Relaxed structures: TaNbVWTe8

Biaxial strain was applied to TaNbVWTe8 in the (100) plane. Positive strain is tensile. Indices refer to the conventional cell of the ordered crystal (Cm). The atoms and the rest of the lattice relaxed, so that the only stress is the imposed one.

TaNbVWTe8 (Cm), +1.5% biaxial strain in the (100) plane, spin-polarized, relaxed in r2SCAN+rVV10:
{"group": "Cm", "cell": {"a": 28.165, "b": 3.705, "c": 6.399, "beta": 103.09}, "sites": [["Nb", "2a", 0.2503, 0.5, 0.7402], ["Ta", "2a", 0.4998, 0.5, 0.0059], ["Te", "2a", 0.0625, 0, 0.719], ["Te", "2a", 0.066, 0.5, 0.2277], ["Te", "2a", 0.1849, 0, 0.5047], ["Te", "2a", 0.1865, 0.5, 0.0162], ["Te", "2a", 0.3134, 0.5, 0.1436], ["Te", "2a", 0.3157, 0, 0.6336], ["Te", "2a", 0.4333, 0, 0.096], ["Te", "2a", 0.4376, 0.5, 0.5943], ["V", "2a", 0.2499, 0, 0.2428], ["W", "2a", 0.4999, 0, 0.4806]]}

TaNbVWTe8 (Cm), +1.5% biaxial strain in the (100) plane, spin-polarized, relaxed in rVV10:
{"group": "Cm", "cell": {"a": 27.984, "b": 3.761, "c": 6.5, "beta": 103.4}, "sites": [["Nb", "2a", 0.2504, 0.5, 0.7399], ["Ta", "2a", 0.4997, 0.5, 0.0028], ["Te", "2a", 0.0643, 0, 0.7205], ["Te", "2a", 0.0672, 0.5, 0.2279], ["Te", "2a", 0.1839, 0, 0.5036], ["Te", "2a", 0.1857, 0.5, 0.0167], ["Te", "2a", 0.3142, 0.5, 0.1462], ["Te", "2a", 0.3168, 0, 0.6345], ["Te", "2a", 0.432, 0, 0.0941], ["Te", "2a", 0.436, 0.5, 0.5919], ["V", "2a", 0.2499, 0, 0.2444], ["W", "2a", 0.5, 0, 0.4821]]}

TaNbVWTe8 (Cm), +3% biaxial strain in the (100) plane, spin-polarized, relaxed in r2SCAN+rVV10:
{"group": "Cm", "cell": {"a": 27.658, "b": 3.76, "c": 6.493, "beta": 103.58}, "sites": [["Nb", "2a", 0.2504, 0.5, 0.7411], ["Ta", "2a", 0.4998, 0.5, 0.0019], ["Te", "2a", 0.0633, 0, 0.719], ["Te", "2a", 0.0661, 0.5, 0.2281], ["Te", "2a", 0.1844, 0, 0.5052], ["Te", "2a", 0.186, 0.5, 0.0152], ["Te", "2a", 0.314, 0.5, 0.1445], ["Te", "2a", 0.3162, 0, 0.6354], ["Te", "2a", 0.4332, 0, 0.0958], ["Te", "2a", 0.4368, 0.5, 0.5921], ["V", "2a", 0.2499, 0, 0.243], ["W", "2a", 0.4999, 0, 0.4835]]}

TaNbVWTe8 (Cm), +3% biaxial strain in the (100) plane, spin-polarized, relaxed in rVV10:
{"group": "Cm", "cell": {"a": 27.67, "b": 3.817, "c": 6.596, "beta": 103.79}, "sites": [["Nb", "2a", 0.2503, 0.5, 0.7611], ["Ta", "2a", 0.4998, 0.5, 0.001], ["Te", "2a", 0.065, 0, 0.4088], ["Te", "2a", 0.0666, 0.5, 0.9045], ["Te", "2a", 0.1836, 0, 0.8642], ["Te", "2a", 0.1854, 0.5, 0.3553], ["Te", "2a", 0.3143, 0.5, 0.4832], ["Te", "2a", 0.3169, 0, 0.9991], ["Te", "2a", 0.4327, 0, 0.7695], ["Te", "2a", 0.4355, 0.5, 0.2801], ["V", "2a", 0.2498, 0, 0.2561], ["W", "2a", 0.0001, 0.5, 0.5126]]}

TaNbVWTe8 (Cm), +4.5% biaxial strain in the (100) plane, spin-polarized, relaxed in r2SCAN+rVV10:
{"group": "Cm", "cell": {"a": 27.261, "b": 3.815, "c": 6.588, "beta": 103.96}, "sites": [["Nb", "2a", 0.2504, 0.5, 0.7413], ["Ta", "2a", 0.4997, 0.5, 0.9983], ["Te", "2a", 0.064, 0, 0.7193], ["Te", "2a", 0.0658, 0.5, 0.2284], ["Te", "2a", 0.1841, 0, 0.5056], ["Te", "2a", 0.1856, 0.5, 0.0139], ["Te", "2a", 0.3143, 0.5, 0.1437], ["Te", "2a", 0.3165, 0, 0.6359], ["Te", "2a", 0.4336, 0, 0.0974], ["Te", "2a", 0.4362, 0.5, 0.591], ["V", "2a", 0.2499, 0, 0.242], ["W", "2a", 0.5, 0, 0.4877]]}

TaNbVWTe8 (Cm), +4.5% biaxial strain in the (100) plane, spin-polarized, relaxed in rVV10:
{"group": "Cm", "cell": {"a": 27.379, "b": 3.873, "c": 6.692, "beta": 104.12}, "sites": [["Nb", "2a", 0.2503, 0.5, 0.7608], ["Ta", "2a", 0.4998, 0.5, 0.0026], ["Te", "2a", 0.0652, 0, 0.4092], ["Te", "2a", 0.0664, 0.5, 0.9039], ["Te", "2a", 0.1835, 0, 0.8635], ["Te", "2a", 0.1851, 0.5, 0.3556], ["Te", "2a", 0.3145, 0.5, 0.4836], ["Te", "2a", 0.317, 0, 0.9986], ["Te", "2a", 0.4329, 0, 0.7693], ["Te", "2a", 0.4354, 0.5, 0.2807], ["V", "2a", 0.2498, 0, 0.2564], ["W", "2a", 0.0001, 0.5, 0.5112]]}

TaNbVWTe8 (Cm), +4.5% biaxial strain in the (100) plane, other dimensions held, spin-polarized, relaxed in r2SCAN+rVV10:
{"group": "Cm", "cell": {"a": 28.719, "b": 3.815, "c": 6.588, "beta": 103.19}, "sites": [["Nb", "2a", 0.2503, 0.5, 0.7422], ["Ta", "2a", 0.4998, 0.5, 0.0024], ["Te", "2a", 0.0605, 0, 0.7151], ["Te", "2a", 0.0635, 0.5, 0.2252], ["Te", "2a", 0.1872, 0, 0.5088], ["Te", "2a", 0.1886, 0.5, 0.0181], ["Te", "2a", 0.3116, 0.5, 0.1413], ["Te", "2a", 0.3134, 0, 0.6334], ["Te", "2a", 0.436, 0, 0.0987], ["Te", "2a", 0.4394, 0.5, 0.5944], ["V", "2a", 0.2501, 0, 0.243], ["W", "2a", 0.4998, 0, 0.4822]]}

TaNbVWTe8 (Cm), +4.5% biaxial strain in the (100) plane, other dimensions held, spin-polarized, relaxed in rVV10:
{"group": "Cm", "cell": {"a": 28.406, "b": 3.873, "c": 6.692, "beta": 103.57}, "sites": [["Nb", "2a", 0.2503, 0.5, 0.7407], ["Ta", "2a", 0.4998, 0.5, 0.9973], ["Te", "2a", 0.0629, 0, 0.7179], ["Te", "2a", 0.0644, 0.5, 0.2267], ["Te", "2a", 0.1856, 0, 0.5058], ["Te", "2a", 0.1872, 0.5, 0.0175], ["Te", "2a", 0.3128, 0.5, 0.1433], ["Te", "2a", 0.3149, 0, 0.6334], ["Te", "2a", 0.435, 0, 0.0984], ["Te", "2a", 0.4373, 0.5, 0.5923], ["V", "2a", 0.25, 0, 0.2431], ["W", "2a", 0.4999, 0, 0.4882]]}
